Relaxed structures from a DFT study of a free-standing (111) film of 5 cation layers cut from polar orthorhombic (Pca21) ZrO2; polar axis c, with 2 × (OH⁻ added on the positive face and H⁺ added on the negative face) per 46 Å² cell

They can include metastable forms, forms that only their symmetry keeps from distorting, and reference structures, such as a clean host or a free molecule. Many lattices were held, and may come from another functional. Learned potentials proposed many of the starting structures, and made any amorphous part.

A film (4 H, 42 O and 20 Zr atoms), relaxed in r2SCAN+rVV10:
66
Lattice="7.1749 0 0 3.5716 6.3778 0 0 0 29.8" pbc="T T F"
H 8.484 3.63 6.986
H 5.665 4.197 7.265
O 7.992 3.178 7.68
O 5.61 4.949 7.869
O 9.028 5.691 8.231
O 3.85 2.756 8.32
O 7.493 0.706 8.693
Zr 3.652 4.85 8.886
Zr 5.452 1.349 9.107
Zr 1.984 1.856 9.076
Zr 7.393 4.736 9.184
O 3.464 0.434 9.47
O 6.283 3.063 9.85
O 9.192 3.757 9.945
O 4.442 5.182 10.637
O 5.631 0.541 10.924
O 1.689 1.404 11.075
O 7.374 4.881 11.295
O 3.91 2.625 11.501
Zr 3.569 0.588 11.869
Zr 5.525 3.782 11.913
Zr 7.341 0.326 12.141
Zr 8.947 3.452 12.102
O 7.043 2.408 12.519
O 2.819 4.991 12.85
O 5.592 5.756 12.865
O 4.624 0.732 13.546
O 2.284 2.16 13.593
O 5.21 3.382 13.968
O 7.798 4.357 14.09
O 7.372 0.422 14.292
Zr 7.116 2.514 14.758
Zr 9.094 5.719 14.83
Zr 3.7 2.184 15.04
Zr 5.295 5.359 14.968
O 3.447 4.278 15.508
O 3.029 0.336 15.704
O 5.608 1.32 15.832
O 8.546 2.531 16.193
O 6.202 3.968 16.251
O 8.799 5.324 16.935
O 4.4 6.086 16.949
O 3.776 2.293 17.282
Zr 1.871 1.251 17.696
Zr 3.478 4.375 17.657
Zr 5.295 0.921 17.885
Zr 7.248 4.119 17.931
O 6.912 2.078 18.291
O 7.016 6.202 18.506
O 1.952 3.301 18.722
O 5.189 4.162 18.875
O 9.95 5.9 19.162
O 1.626 0.948 19.855
O 4.537 1.641 19.95
O 7.354 4.272 20.331
Zr 6.996 6.348 20.617
Zr 1.659 2.85 20.723
Zr 5.366 3.356 20.693
Zr 3.562 6.233 20.912
O 3.325 3.999 21.104
O 6.967 1.95 21.479
O 5.361 5.392 21.568
O 8.78 6.134 21.931
O 2.824 1.528 22.121
H 5.154 0.508 22.535
H 2.331 1.078 22.814

A film (4 H, 42 O and 20 Zr atoms), relaxed in r2SCAN+rVV10:
66
Lattice="7.1749 0 0 3.5716 6.3778 0 0 0 29.7" pbc="T T F"
H 8.485 3.639 6.987
H 5.668 4.205 7.269
O 7.995 3.187 7.682
O 5.613 4.954 7.875
O 9.028 5.699 8.233
O 3.852 2.764 8.319
O 7.493 0.712 8.694
Zr 3.653 4.857 8.887
Zr 5.452 1.357 9.112
Zr 1.984 1.863 9.074
Zr 7.396 4.745 9.188
O 3.465 0.441 9.472
O 6.29 3.068 9.856
O 9.194 3.765 9.948
O 4.447 5.189 10.636
O 5.635 0.539 10.923
O 1.685 1.41 11.07
O 7.376 4.887 11.299
O 3.922 2.626 11.482
Zr 3.568 0.6 11.872
Zr 5.528 3.786 11.909
Zr 7.34 0.327 12.138
Zr 8.949 3.455 12.104
O 7.045 2.406 12.527
O 2.832 4.986 12.852
O 5.595 5.757 12.866
O 4.646 0.73 13.539
O 2.319 2.133 13.558
O 5.208 3.384 13.968
O 7.823 4.337 14.08
O 7.373 0.42 14.296
Zr 7.109 2.508 14.757
Zr 9.09 5.719 14.829
Zr 3.696 2.176 15.036
Zr 5.291 5.357 14.96
O 3.446 4.274 15.512
O 3.055 0.312 15.684
O 5.608 1.322 15.837
O 1.406 2.504 16.154
O 6.221 3.967 16.243
O 8.802 5.33 16.945
O 4.413 6.081 16.945
O 3.775 2.286 17.289
Zr 1.868 1.253 17.69
Zr 3.478 4.374 17.652
Zr 5.3 0.922 17.893
Zr 7.241 4.137 17.932
O 6.928 2.082 18.269
O 7.005 6.211 18.509
O 1.948 3.314 18.711
O 5.183 4.139 18.86
O 9.977 5.904 19.179
O 1.619 0.956 19.861
O 4.563 1.615 19.961
O 7.34 4.3 20.326
Zr 6.971 6.371 20.627
Zr 1.632 2.858 20.703
Zr 5.369 3.363 20.685
Zr 3.548 6.266 20.942
O 3.289 3.984 21.195
O 6.94 1.995 21.429
O 5.329 5.37 21.528
O 8.753 6.173 21.952
O 2.661 1.498 22.095
H 8.694 5.476 22.613
H 3.28 1.894 22.713

A film (4 H, 42 O and 20 Zr atoms), relaxed in r2SCAN+rVV10:
66
Lattice="7.1749 0 0 3.5716 6.3778 0 0 0 29.7" pbc="T T F"
H 8.491 3.637 6.983
H 5.672 4.206 7.263
O 7.999 3.186 7.677
O 5.616 4.956 7.868
O 9.034 5.699 8.229
O 3.856 2.763 8.317
O 7.499 0.713 8.692
Zr 3.658 4.857 8.883
Zr 5.458 1.356 9.105
Zr 1.989 1.863 9.073
Zr 7.4 4.743 9.181
O 3.47 0.441 9.467
O 6.289 3.071 9.848
O 9.198 3.764 9.942
O 4.448 5.189 10.634
O 5.637 0.548 10.921
O 1.696 1.411 11.073
O 7.381 4.888 11.292
O 3.916 2.632 11.498
Zr 3.576 0.595 11.866
Zr 5.531 3.789 11.909
Zr 7.347 0.334 12.136
Zr 8.954 3.459 12.101
O 7.049 2.415 12.516
O 2.827 4.999 12.846
O 5.599 5.763 12.861
O 4.63 0.738 13.543
O 2.291 2.166 13.591
O 5.216 3.388 13.962
O 7.809 4.363 14.084
O 7.378 0.43 14.287
Zr 7.122 2.522 14.755
Zr 9.102 5.727 14.825
Zr 3.71 2.188 15.036
Zr 5.299 5.367 14.961
O 3.451 4.284 15.501
O 3.031 0.342 15.699
O 5.615 1.326 15.83
O 8.545 2.541 16.197
O 6.208 3.976 16.239
O 8.806 5.334 16.935
O 4.4 6.097 16.943
O 3.78 2.294 17.271
Zr 3.483 4.377 17.647
Zr 1.877 1.254 17.695
Zr 5.301 0.925 17.889
Zr 7.258 4.126 17.917
O 6.921 2.084 18.296
O 7.013 6.206 18.5
O 1.965 3.304 18.715
O 5.194 4.158 18.838
O 9.967 5.897 19.178
O 1.631 0.954 19.871
O 4.544 1.633 19.925
O 7.362 4.292 20.303
Zr 6.992 6.356 20.62
Zr 1.647 2.859 20.711
Zr 5.385 3.357 20.652
Zr 3.57 6.24 20.928
O 3.323 3.968 21.151
O 6.93 1.968 21.446
O 5.356 5.359 21.515
O 8.77 6.129 21.94
O 2.703 1.5 22.108
H 5.186 0.439 22.614
H 3.254 1.998 22.717
